Relaxed crystal structures

Ti2AlN (Cmcm), no spin, relaxed in r2SCAN:
{"group": "Cmcm", "cell": {"a": 2.967, "b": 16.423, "c": 4.22}, "sites": [["Ti", "4c", 0, 0.1115, 0.25], ["Ti", "4c", 0, 0.2886, 0.25], ["Al", "4c", 0, 0.4571, 0.25], ["N", "4c", 0, 0.7027, 0.25]]}
